Relaxed surfaces of Zr3GeN2 (P63/mmc)

Miller indices refer to the conventional cell with roughly a = 3.2 Å, c = 19.3 Å. A slab's termination, or an adsorbate's site, needn't be the most stable one. Unless it was free, the lattice is the bulk crystal's, which may come from another functional.

A (10-10) slab (8 Ge, 16 N and 24 Zr atoms), relaxed in r2SCAN with the first 24 atoms held:
48
Lattice="3.2328 0 0 0 19.2279 0 0 0 28.9986" pbc="T T F"
N 1.616 1.303 12.166
N 1.616 8.311 12.166
Zr 1.616 12.254 12.166
Zr 1.616 16.588 12.166
Zr 0 0 13.099
Ge 0 4.807 13.099
Zr 0 9.614 13.099
Ge 0 14.421 13.099
Zr 1.616 2.64 14.033
Zr 1.616 6.974 14.033
N 1.616 10.917 14.033
N 1.616 17.925 14.033
N 0 1.303 14.966
N 0 8.311 14.966
Zr 0 12.254 14.966
Zr 0 16.588 14.966
Zr 1.616 0 15.899
Ge 1.616 4.807 15.899
Zr 1.616 9.614 15.899
Ge 1.616 14.421 15.899
Zr 0 2.64 16.832
Zr 0 6.974 16.832
N 0 10.917 16.832
N 0 17.925 16.832
Ge 0 4.807 7.719
Zr 1.616 2.636 8.607
Zr 1.616 6.978 8.607
N 0 1.26 9.322
N 0 8.354 9.322
Ge 1.616 4.807 10.322
Zr 1.616 0.068 10.377
Zr 1.616 9.546 10.377
N 0 10.953 11.199
N 0 17.889 11.199
Zr 0 2.636 11.269
Zr 0 6.978 11.269
Zr 1.616 12.25 17.729
Zr 1.616 16.592 17.729
N 1.616 1.339 17.8
N 1.616 8.275 17.8
Zr 0 9.682 18.622
Zr 0 19.16 18.622
Ge 0 14.421 18.676
N 1.616 10.874 19.676
N 1.616 17.968 19.676
Zr 0 12.25 20.392
Zr 0 16.592 20.392
Ge 1.616 14.421 21.28

A (20-21) slab (16 Ge, 32 N and 48 Zr atoms), relaxed in r2SCAN with the first 54 atoms held:
96
Lattice="3.2328 0 0 1.6164 38.5576 0 0 0 29.9678" pbc="T T F"
N 1.616 0.961 11.899
Zr 1.616 28.562 12.038
N 3.233 17.607 12.176
N 1.616 7.95 12.408
Ge 1.616 33.357 12.387
Zr 3.233 21.539 12.462
Zr 1.616 11.883 12.695
Zr 1.616 38.151 12.736
Zr 3.233 25.862 12.777
Zr 1.616 16.205 13.009
Ge 3.233 4.388 13.085
N 3.233 29.794 13.063
N 1.616 20.138 13.296
Zr 3.233 9.182 13.434
N 3.233 36.784 13.572
Ge 3.233 13.976 13.783
N 1.616 27.127 13.804
Zr 1.616 2.159 13.858
Zr 3.233 18.771 14.132
Zr 1.616 31.06 14.091
Zr 1.616 6.481 14.173
Zr 1.616 35.383 14.405
N 1.616 10.414 14.459
Ge 3.233 23.565 14.481
N 3.233 0.757 14.692
Zr 3.233 28.359 14.83
N 1.616 17.403 14.968
N 3.233 7.747 15.201
Ge 3.233 33.153 15.179
Zr 1.616 21.336 15.254
Zr 3.233 11.679 15.487
Zr 3.233 37.948 15.528
Zr 1.616 25.659 15.569
Zr 3.233 16.002 15.802
Ge 1.616 4.184 15.877
N 1.616 29.591 15.855
N 3.233 19.935 16.088
Zr 1.616 8.979 16.226
N 1.616 36.58 16.364
Ge 1.616 13.773 16.575
N 3.233 26.924 16.597
Zr 3.233 1.955 16.65
Zr 1.616 18.567 16.924
Zr 3.233 30.857 16.883
Zr 3.233 6.278 16.965
Zr 3.233 35.179 17.198
N 3.233 10.21 17.251
Ge 1.616 23.362 17.273
N 1.616 0.554 17.484
Zr 1.616 28.156 17.622
N 3.233 17.2 17.76
N 1.616 7.544 17.993
Zr 3.233 21.132 18.047
Ge 1.616 32.95 17.971
Ge 3.233 4.793 7.712
Zr 1.616 2.559 8.442
Zr 1.616 6.891 8.756
N 3.233 1.146 9.049
Ge 3.233 23.966 9.114
N 3.233 8.205 9.573
Zr 1.616 21.718 9.818
Zr 3.233 38.44 10.016
Zr 1.616 26.092 10.139
Ge 1.616 4.597 10.31
N 3.233 20.296 10.436
Zr 1.616 9.311 10.713
N 1.616 36.984 10.735
N 3.233 27.419 10.927
Zr 3.233 2.37 11.097
Zr 3.233 6.686 11.413
Zr 1.616 19.051 11.42
N 3.233 10.655 11.636
Zr 3.233 35.667 11.643
Ge 1.616 23.774 11.68
Zr 1.616 11.481 18.243
Zr 3.233 25.521 18.337
Zr 1.616 37.64 18.253
Zr 1.616 15.806 18.559
N 3.233 29.414 18.654
Zr 3.233 8.867 18.946
N 1.616 19.763 18.916
N 3.233 36.373 19.238
Ge 3.233 13.576 19.343
N 1.616 26.697 19.398
Zr 3.233 18.301 19.634
Zr 1.616 30.76 19.659
Zr 1.616 34.941 19.839
N 1.616 9.968 20.086
Zr 3.233 28.064 20.328
N 1.616 17.037 20.6
Zr 3.233 11.29 20.9
Zr 3.233 15.615 21.214
Ge 3.233 32.841 21.181
N 1.616 29.179 21.456
Ge 1.616 13.388 21.945
Zr 3.233 30.402 22.279

A (10-11) slab (8 Ge, 16 N and 24 Zr atoms), relaxed in r2SCAN with the first 24 atoms held:
48
Lattice="3.2328 0 0 1.6164 19.4307 0 0 0 29.002" pbc="T T F"
N 3.233 10.265 12.074
Zr 1.616 18.624 12.348
N 1.616 7.552 12.622
Ge 3.233 3.95 13.041
N 3.233 17.2 13.084
Zr 1.616 11.454 13.191
Zr 1.616 1.671 13.652
Zr 3.233 8.707 13.734
Zr 1.616 15.743 13.815
Zr 1.616 5.96 14.277
N 3.233 0.214 14.383
Ge 3.233 13.464 14.426
N 1.616 9.862 14.845
Zr 3.233 18.22 15.119
N 3.233 7.149 15.393
Ge 1.616 3.547 15.812
N 1.616 16.797 15.855
Zr 3.233 11.05 15.961
Zr 3.233 1.268 16.423
Zr 1.616 8.303 16.504
Zr 3.233 15.339 16.586
Zr 3.233 5.557 17.047
Ge 1.616 13.06 17.197
N 3.233 19.241 17.154
Ge 3.232 4.747 7.713
Zr 1.615 2.465 8.276
N 3.232 1.011 8.774
Zr 1.617 6.764 8.913
Zr 3.232 19.107 9.641
N 3.233 8.008 9.816
Ge 1.616 4.356 10.291
N 1.616 17.615 10.267
Zr 3.231 2.075 10.912
Zr 1.617 9.049 11.035
Zr 3.233 16.226 11.063
Zr 3.234 6.361 11.538
Ge 1.616 13.868 11.512
N 1.616 0.596 11.59
N 3.233 9.472 17.621
Zr 1.617 17.718 17.815
N 1.616 6.693 18.168
Zr 1.616 10.74 18.716
N 3.233 16.381 18.705
Zr 3.233 7.993 19.188
Zr 1.617 14.911 19.205
N 1.616 9.032 20.39
Ge 3.232 12.713 20.384
Zr 3.233 10.197 21.299

A (10-12) slab (8 Ge, 16 N and 24 Zr atoms), relaxed in r2SCAN:
48
Lattice="3.2328 0 0 0 20.0267 0 0 0 25.9196" pbc="T T F"
Ge 1.616 3.776 7.782
N 1.616 10.392 7.836
Zr 0 1.445 8.027
N 1.616 19.982 8.333
Zr 0 11.283 8.71
Zr 1.616 8.622 8.906
Zr 0 18.568 9.041
Zr 0 5.755 9.056
N 1.616 16.999 9.44
Zr 0 15.531 9.955
Ge 1.616 13.223 10.082
Ge 0 3.159 10.218
N 0 9.562 10.169
N 1.616 6.709 10.313
Zr 1.616 0.751 10.59
N 0 19.218 11.085
Zr 1.616 10.532 11.525
Zr 0 7.681 11.585
Zr 1.616 17.732 11.683
Zr 1.616 4.909 11.754
N 0 16.132 12.027
Zr 1.616 14.588 12.664
N 1.616 8.661 12.889
Ge 1.616 2.266 12.954
N 0 5.886 13.03
Ge 0 12.281 12.965
Zr 0 19.986 13.255
N 1.616 18.442 13.892
Zr 0 9.638 14.165
Zr 0 16.842 14.236
Zr 1.616 6.866 14.334
Zr 0 4.015 14.395
N 1.616 15.356 14.835
Zr 0 13.796 15.33
N 0 7.838 15.607
Ge 1.616 11.388 15.702
Ge 0 1.324 15.838
N 1.616 4.985 15.75
Zr 1.616 19.043 15.965
N 0 17.575 16.48
Zr 1.616 8.792 16.864
Zr 1.616 16.005 16.878
Zr 0 5.925 17.013
Zr 1.616 3.264 17.209
N 0 14.592 17.587
Zr 1.616 13.102 17.893
N 0 4.155 18.084
Ge 0 10.771 18.137
